Relaxed crystal structures

KLiZnO2 (C2/m), relaxed in r2SCAN:
{"group": "C2/m", "cell": {"a": 10.659, "b": 3.38, "c": 7.47, "beta": 100.65}, "sites": [["K", "4i", 0.16, 0, 0.1484], ["Li", "4i", 0.1842, 0, 0.5483], ["Zn", "4i", 0.4514, 0, 0.3212], ["O", "4i", 0.12, 0, 0.7874], ["O", "4i", 0.3692, 0, 0.5619]]}

NaLiZnO2 (C2/m), relaxed in r2SCAN:
{"group": "C2/m", "cell": {"a": 10.738, "b": 3.246, "c": 6.706, "beta": 100.92}, "sites": [["Na", "4i", 0.181, 0, 0.1537], ["Li", "4i", 0.1818, 0, 0.5496], ["Zn", "4i", 0.4576, 0, 0.2903], ["O", "4i", 0.1313, 0, 0.8117], ["O", "4i", 0.3673, 0, 0.5905]]}

KNaZnO2 (C2/m), relaxed in r2SCAN:
{"group": "I2/m", "cell": {"a": 5.751, "b": 5.336, "c": 9.659, "beta": 91.6}, "sites": [["K", "4i", 0.1131, 0, 0.336], ["Na", "4i", 0.378, 0, 0.8562], ["Zn", "4g", 0, 0.2491, 0], ["O", "4i", 0.2292, 0, 0.0768], ["O", "4i", 0.3496, 0, 0.6219]]}

KNaCdO2 (C2/c), relaxed in r2SCAN:
{"group": "I2/c", "cell": {"a": 5.893, "b": 9.844, "c": 6.013, "beta": 100.45}, "sites": [["K", "4e", 0, 0.6505, 0.25], ["Na", "4e", 0, 0.2836, 0.25], ["Cd", "4e", 0, 0.9955, 0.25], ["O", "8f", 0.1829, 0.1263, 0.0339]]}

NaLiZnO2 (P3m1), relaxed in r2SCAN:
{"group": "P3m1", "cell": {"a": 3.271, "c": 5.773}, "sites": [["Na", "1a", 0, 0, 0], ["Li", "1b", "1/3", "2/3", 0.6903], ["Zn", "1c", "2/3", "1/3", 0.3999], ["O", "1b", "1/3", "2/3", 0.2817], ["O", "1c", "2/3", "1/3", 0.7386]]}

NaLiCdO2 (I212121), relaxed in r2SCAN:
{"group": "I2_12_12_1", "cell": {"a": 5.276, "b": 5.309, "c": 9.319}, "sites": [["Na", "4c", 0, 0.25, 0.6706], ["Li", "4c", 0, 0.25, 0.3777], ["Cd", "4c", 0, 0.25, 0.0862], ["O", "4a", 0.8242, 0, 0.25], ["O", "4b", 0.25, 0.9538, 0]]}

GaBO2Te (C2), relaxed in r2SCAN:
{"group": "C2", "cell": {"a": 7.02, "b": 4.278, "c": 13.796, "beta": 105.32}, "sites": [["Ga", "4c", 0.3934, 0.47, 0.2693], ["Te", "4c", 0.1006, 0.4752, 0.3567], ["B", "4c", 0.2769, 0.4469, 0.048], ["O", "4c", 0.3298, 0.5758, 0.1406], ["O", "4c", 0.2703, 0.1288, 0.037]]}

KLiZnO2 (P3m1), relaxed in r2SCAN:
{"group": "P3m1", "cell": {"a": 3.348, "c": 6.453}, "sites": [["K", "1a", 0, 0, 0], ["Li", "1b", "1/3", "2/3", 0.6602], ["Zn", "1c", "2/3", "1/3", 0.4094], ["O", "1b", "1/3", "2/3", 0.3127], ["O", "1c", "2/3", "1/3", 0.7107]]}
